Relaxed structures: P63/mmc Ti2GaN(0001) on P6/mmm TaB2(10-11)

5 cells of Ti2GaN(0001) on 3 of TaB2(10-11), with [11-20] along [1-210]; the film is strained by +3.0% and −1.6% in the plane and −0.3% along its normal. The learned potential PET-MAD placed the film on the substrate, for up to three pairs of terminations. DFT then relaxed up to 6 Å on each side of the interface, with the rest of the substrate held and the rest of the film rigid, and the same atoms of each slab alone.

The interface (36 B, 10 Ga, 10 N, 18 Ta and 20 Ti atoms), relaxed in r2SCAN+rVV10:
94
Lattice="3.082 0 0 -1.541 12.757 0 0 0 38.4" pbc="T T F"
B 0.002 1.838 7.154
B 1.543 6.091 7.154
B 0.002 10.343 7.154
B 1.542 2.491 7.429
B 0.001 6.744 7.429
B 1.542 10.996 7.429
Ta 1.542 0.058 7.56
Ta 0.001 4.311 7.56
Ta 1.542 8.563 7.56
B 1.542 3.587 9.195
B 0.001 7.839 9.195
B 1.542 12.091 9.195
Ta 0.002 1.771 9.551
Ta 1.543 6.023 9.551
Ta 0.002 10.276 9.551
B 0 4.177 9.874
B 1.541 8.43 9.874
B 0 12.682 9.874
B 1.541 1.073 11.266
B 0 5.325 11.266
B 1.541 9.577 11.266
Ta 1.541 3.482 11.608
Ta 0 7.734 11.608
Ta 1.541 11.986 11.608
B 0 1.632 11.957
B 1.541 5.884 11.957
B 0 10.136 11.957
B 0 2.749 13.342
B 1.541 7.001 13.342
B 0 11.253 13.342
Ta 1.544 0.9 13.687
Ta 0.005 5.159 13.701
Ta 1.544 9.403 13.653
B -0.003 7.563 14.033
B 1.539 11.81 14.032
B 1.538 3.301 14.079
B 0.003 0.217 15.445
B 0.002 8.732 15.397
B 1.544 4.467 15.466
Ta 0.004 11.131 15.702
Ta 0.004 2.62 15.796
Ta 1.542 6.897 15.77
B 1.542 0.802 16.082
B 0 5.065 16.145
B 1.541 9.294 16.055
B 0 6.26 17.601
Ta 0.002 0.089 17.773
Ta 1.539 4.431 17.797
Ta 0 8.724 17.774
B -0.001 11.056 17.983
B 1.54 6.857 18.269
B 0 2.57 18.481
B 1.54 1.833 18.645
B 1.54 10.474 18.59
Ti -0.001 6.079 20.046
Ti 1.542 8.627 20.247
Ti -0.002 11.178 20.215
Ti 1.54 3.468 20.34
Ti -0.004 1.07 20.407
N -0.002 4.393 21.413
N 1.54 6.912 21.375
N -0.001 9.485 21.429
N 1.538 12.043 21.477
N 1.538 1.829 21.596
Ti 1.539 5.244 22.515
Ti 0 7.754 22.518
Ti 1.539 0.099 22.619
Ti -0.003 2.7 22.637
Ti 1.539 10.318 22.567
Ga -0.002 0.944 24.721
Ga 1.539 3.496 24.721
Ga -0.002 6.047 24.721
Ga 1.539 8.598 24.721
Ga -0.002 11.15 24.721
Ti 1.539 0.105 26.85
Ti -0.001 2.656 26.85
Ti 1.539 5.207 26.85
Ti -0.001 7.759 26.85
Ti 1.539 10.31 26.85
N 1.542 1.811 27.996
N 0.001 4.362 27.996
N 1.542 6.913 27.996
N 0.001 9.465 27.996
N 1.542 12.016 27.996
Ti 0.003 0.965 29.141
Ti 1.544 3.516 29.141
Ti 0.003 6.067 29.141
Ti 1.544 8.619 29.141
Ti 0.003 11.17 29.141
Ga 1.548 0.126 31.291
Ga 0.008 2.677 31.291
Ga 1.549 5.229 31.291
Ga 0.008 7.78 31.291
Ga 1.549 10.331 31.291

The strained slab of P63/mmc Ti2GaN(0001) alone (10 Ga, 10 N and 20 Ti atoms), relaxed in r2SCAN+rVV10:
40
Lattice="3.082 0 0 -1.541 12.757 0 0 0 24" pbc="T T F"
Ti -0.002 0.974 6.505
Ti 1.539 3.525 6.505
Ti -0.002 6.077 6.505
Ti 1.539 8.628 6.505
Ti -0.002 11.18 6.505
N 1.539 1.82 7.622
N -0.002 4.371 7.622
N 1.539 6.923 7.622
N -0.002 9.474 7.622
N 1.539 12.026 7.622
Ti 1.539 0.115 8.761
Ti -0.002 2.666 8.761
Ti 1.539 5.218 8.761
Ti -0.002 7.769 8.761
Ti 1.539 10.321 8.761
Ga -0.002 0.947 10.912
Ga 1.539 3.498 10.912
Ga -0.002 6.049 10.912
Ga 1.539 8.601 10.912
Ga -0.002 11.152 10.912
Ti 1.539 0.107 13.041
Ti -0.002 2.659 13.041
Ti 1.539 5.21 13.041
Ti -0.002 7.761 13.041
Ti 1.539 10.313 13.041
N 1.541 1.813 14.187
N 0 4.364 14.187
N 1.541 6.916 14.187
N 0 9.467 14.187
N 1.541 12.018 14.187
Ti 0.003 0.967 15.332
Ti 1.544 3.518 15.332
Ti 0.003 6.07 15.332
Ti 1.544 8.621 15.332
Ti 0.003 11.173 15.332
Ga 1.548 0.128 17.482
Ga 0.007 2.679 17.482
Ga 1.548 5.231 17.482
Ga 0.007 7.782 17.482
Ga 1.548 10.334 17.482
